Trigonal Mo2NiAl3 from first principles

This crystal was built from Ta2NiAl3 (R-3m; itself a constructed crystal) by replacing Ta by Mo.

Method
We optimised the atoms and lattice with plane-wave r2SCAN in our DFT code, keeping the symmetry. We then ran RPA@r2SCAN (VASP) on the result. For comparison we relaxed it with the hybrid HSE06 (our DFT code) and PBEsol (our DFT code).

Computing times, on virtual CPUs of a shared AMD EPYC server
Method | k-points | One run
r2SCAN (our DFT code) | 10×10×10 | 44 s on 1 CPU
PBEsol (our DFT code) | 10×10×10 | 25 s on 1 CPU
MS-B86bl (VASP) | 10×10×10 | not given
r2SCAN+rVV10 (our DFT code) | 10×10×10 | 25 s on 1 CPU
HSE06 (our DFT code) | 8×8×8 | 43 s on 4 CPUs
RPA@r2SCAN (VASP) | n/a | not given
One run is the wall time to compute the 6-atom cell from scratch, at fixed geometry with those k-points, plus any analysis of its bands, orbitals and charges, which differs between methods. The RPA's time for a cell covers about twenty starts of its program, on the primitive cell and several k-meshes, which count as one run.

The properties listed below are for a state with no moment on Ni. The RPA's numerical error is about 5 meV per atom in a crystal with a clear gap and 15 in one without, or at times three times that, so it doesn't resolve smaller differences. Its formation energies count from magnetic elements whose own energies can be 0.1 to 0.2 eV per atom off. HSE06 tends to make a metal's bands too wide and its moments too large, so a GGA is often nearer to measurement. The density of states is a broadened average over interpolated bands, and can be 20% or more from the value at the Fermi level itself.

Structure
data_Mo2NiAl3
_symmetry_space_group_name_H-M 'R-3m'
_symmetry_Int_Tables_number 166
_cell_length_a 5.019
_cell_length_b 5.019
_cell_length_c 11.333
_cell_angle_alpha 90
_cell_angle_beta 90
_cell_angle_gamma 120
loop_
_atom_site_label
_atom_site_fract_x
_atom_site_fract_y
_atom_site_fract_z
Al1 0 0.5 0.5
Ni1 0 0 0
Mo1 0 0 0.3798

Properties
Formation energy (eV/atom): r2SCAN gives −0.391, HSE06 gives −0.372, PBEsol gives −0.348, RPA@r2SCAN gives −0.345
Volume per atom (Å³): r2SCAN gives 13.73, HSE06 gives 13.63, PBEsol gives 13.61
Bulk modulus (GPa): HSE06 gives 192, PBEsol gives 189
Density of states at E_F (states/eV per atom): r2SCAN gives 0.47, HSE06 gives 0.32, PBEsol gives 0.50
Shear modulus (GPa): HSE06 gives 135, PBEsol gives 129
Debye temperature from elasticity (K): HSE06 gives 617, PBEsol gives 604

It has no band gap in r2SCAN, and the states at the Fermi level are mainly Mo d. It has none in HSE06 either.

Stability
At 0 K, r2SCAN finds no imaginary vibration at the zone centre.